Relaxed structures: Ge2CO2

Sheets with different numbers of (001) layers were taken from layered Ge2CO2, stacked as in the bulk. Indices refer to the conventional cell of the ordered crystal (I-4m2). Each sheet stands free in vacuum, and its atoms and in-plane lattice relaxed.

A sheet of Ge2CO2 (I-4m2), 1 layer, relaxed in PBE+D3(BJ) (GPAW):
5
Lattice="3.1239 0 0 0 3.1239 0 0 0 17.1617" pbc="T T F"
O 0 0 6.461
Ge 1.562 0 7.421
C 1.562 1.562 8.581
Ge 0 1.562 9.741
O 0 0 10.7

A sheet of Ge2CO2 (I-4m2), 1 layer, relaxed in PBE+D3 (CP2K):
5
Lattice="3.1318 0 0 0 3.1318 0 0 0 17.1617" pbc="T T F"
O 0 0 6.478
Ge 1.566 0 7.425
C 1.566 1.566 8.581
Ge 0 1.566 9.737
O 0 0 10.684

A sheet of Ge2CO2 (I-4m2), 2 layers, relaxed in PBE+D3(BJ) (GPAW):
10
Lattice="3.1307 0 0 0 3.1307 0 0 0 23.3652" pbc="T T F"
O 0 0 6.434
Ge 1.565 0 7.39
C 1.565 1.565 8.547
Ge 0 1.565 9.704
O 0 0 10.653
O 1.565 1.565 12.713
Ge 0 1.565 13.661
C 0 0 14.818
Ge 1.565 0 15.976
O 1.565 1.565 16.931

A sheet of Ge2CO2 (I-4m2), 2 layers, relaxed in PBE+D3 (CP2K):
10
Lattice="3.1366 0 0 0 3.1366 0 0 0 23.3652" pbc="T T F"
O 0 0 6.426
Ge 1.568 0 7.37
C 1.568 1.568 8.525
Ge 0 1.568 9.679
O 0 0 10.618
O 1.568 1.568 12.747
Ge 0 1.568 13.686
C 0 0 14.84
Ge 1.568 0 15.995
O 1.568 1.568 16.939

A sheet of Ge2CO2 (I-4m2), 4 layers, relaxed in PBE+D3(BJ) (GPAW):
20
Lattice="3.1348 0 0 0 3.1348 0 0 0 35.7722" pbc="T T F"
O 0 0 6.435
Ge 1.567 0 7.388
C 1.567 1.567 8.544
Ge 0 1.567 9.698
O 0 0 10.643
O 1.567 1.567 12.678
Ge 0 1.567 13.623
C 0 0 14.777
Ge 1.567 0 15.931
O 1.567 1.567 16.876
O 0 0 18.896
Ge 1.567 0 19.841
C 1.567 1.567 20.995
Ge 0 1.567 22.149
O 0 0 23.094
O 1.567 1.567 25.129
Ge 0 1.567 26.074
C 0 0 27.229
Ge 1.567 0 28.384
O 1.567 1.567 29.337
